Relaxed surfaces of N3Y2Zr4C3 (P-3m1)

Miller indices refer to the conventional cell with roughly a = 3.4 Å, c = 16.4 Å. A slab's termination, or an adsorbate's site, needn't be the most stable one. Unless it was free, the lattice is the bulk crystal's, which may come from another functional.

A (01-14) slab (12 C, 12 N, 8 Y and 16 Zr atoms), relaxed in r2SCAN:
48
Lattice="3.3552 0 0 0 20.147 0 0 0 22.5592" pbc="T T F"
Y 1.678 1.726 7.653
N 0 3.502 7.749
Y 1.678 18.389 7.681
N 0 20.138 7.688
C 0 6.725 7.83
C 0 10.067 7.776
C 0 13.423 7.754
N 0 16.677 7.789
Zr 1.678 5.158 7.89
Zr 1.678 8.453 7.877
Zr 1.678 11.742 7.856
Zr 1.678 15.02 7.862
N 1.678 1.68 10.02
N 1.678 5.142 10.045
Y 0 20.095 10.037
Y 0 3.381 10.09
Zr 0 6.829 10.133
C 1.678 8.406 10.132
Zr 0 10.111 10.136
C 1.678 11.75 10.095
Zr 0 13.396 10.122
C 1.678 15.101 10.061
Zr 0 16.704 10.086
N 1.678 18.367 10.055
Zr 1.678 11.78 12.437
Zr 1.678 15.065 12.423
C 0 16.77 12.428
Zr 1.678 18.347 12.426
Y 1.678 1.648 12.469
N 0 3.348 12.539
Y 1.678 5.081 12.522
N 0 6.809 12.504
Zr 1.678 8.472 12.473
C 0 10.075 12.498
C 0 13.426 12.464
N 0 20.034 12.514
Zr 0 10.156 14.698
Zr 0 13.434 14.703
Zr 0 16.723 14.682
C 1.678 18.451 14.729
Zr 0 20.018 14.669
N 1.678 1.527 14.81
N 1.678 8.499 14.77
C 1.678 11.753 14.805
C 1.678 15.109 14.783
Y 0 3.303 14.906
N 1.678 5.038 14.871
Y 0 6.787 14.878

A (01-14) slab with H added as an adsorbate (24 C, 1 H, 24 N, 16 Y and 32 Zr atoms), relaxed in r2SCAN with the first 48 atoms held:
97
Lattice="6.7104 0 0 0 20.147 0 0 0 22.5592" pbc="T T F"
Y 1.678 1.726 6.403
Y 5.033 1.726 6.403
Y 1.678 18.389 6.431
Y 5.033 18.389 6.431
N 0 20.138 6.438
N 3.355 20.138 6.438
N 0 3.502 6.499
N 3.355 3.502 6.499
C 0 10.067 6.526
C 3.355 10.067 6.526
C 0 13.423 6.504
C 3.355 13.423 6.504
N 0 16.677 6.539
N 3.355 16.677 6.539
Zr 1.678 5.158 6.64
Zr 5.033 5.158 6.64
C 0 6.725 6.58
C 3.355 6.725 6.58
Zr 1.678 8.453 6.627
Zr 5.033 8.453 6.627
Zr 1.678 11.742 6.606
Zr 5.033 11.742 6.606
Zr 1.678 15.02 6.612
Zr 5.033 15.02 6.612
N 1.678 1.68 8.77
N 5.033 1.68 8.77
Y 0 3.381 8.84
Y 3.355 3.381 8.84
N 1.678 5.142 8.795
N 5.033 5.142 8.795
C 1.678 11.75 8.845
C 5.033 11.75 8.845
C 1.678 15.101 8.811
C 5.033 15.101 8.811
Zr 0 16.704 8.836
Zr 3.355 16.704 8.836
N 1.678 18.367 8.805
N 5.033 18.367 8.805
Y 0 20.095 8.787
Y 3.355 20.095 8.787
Zr 0 6.829 8.883
Zr 3.355 6.829 8.883
C 1.678 8.406 8.882
C 5.033 8.406 8.882
Zr 0 10.111 8.886
Zr 3.355 10.111 8.886
Zr 0 13.396 8.872
Zr 3.355 13.396 8.872
Y 1.678 1.651 11.214
Y 5.033 1.652 11.214
Zr 1.678 8.468 11.213
Zr 5.033 8.468 11.215
C 0 10.073 11.247
C 3.355 10.073 11.247
Zr 1.678 11.772 11.181
Zr 5.033 11.765 11.171
C 0.001 13.428 11.222
C 3.354 13.428 11.222
Zr 1.678 15.062 11.177
Zr 5.033 15.069 11.168
C 0.003 16.773 11.188
C 3.352 16.773 11.188
Zr 1.678 18.353 11.168
Zr 5.033 18.357 11.154
N 0 3.351 11.288
N 3.355 3.351 11.288
Y 1.678 5.083 11.268
Y 5.033 5.084 11.269
N 3.356 6.807 11.253
N 6.71 6.807 11.253
N 3.357 20.042 11.261
N 6.709 20.042 11.261
Zr 0.005 10.142 13.442
Zr 3.351 10.142 13.442
Zr 3.388 13.405 13.438
Zr 6.678 13.405 13.438
Zr 3.388 16.767 13.42
Zr 6.678 16.767 13.42
Zr 0.001 20.033 13.414
Zr 3.354 20.033 13.414
N 1.678 8.504 13.522
N 5.033 8.503 13.525
C 5.033 11.764 13.542
C 5.033 15.108 13.531
C 5.033 18.448 13.495
C 1.678 18.461 13.48
N 1.678 1.53 13.561
N 5.033 1.53 13.561
N 1.678 5.041 13.622
N 5.033 5.04 13.621
Y 0 6.784 13.624
Y 3.356 6.784 13.624
C 1.678 11.741 13.555
C 1.678 15.117 13.593
Y 0 3.308 13.654
Y 3.355 3.308 13.654
H 1.678 14.73 14.651
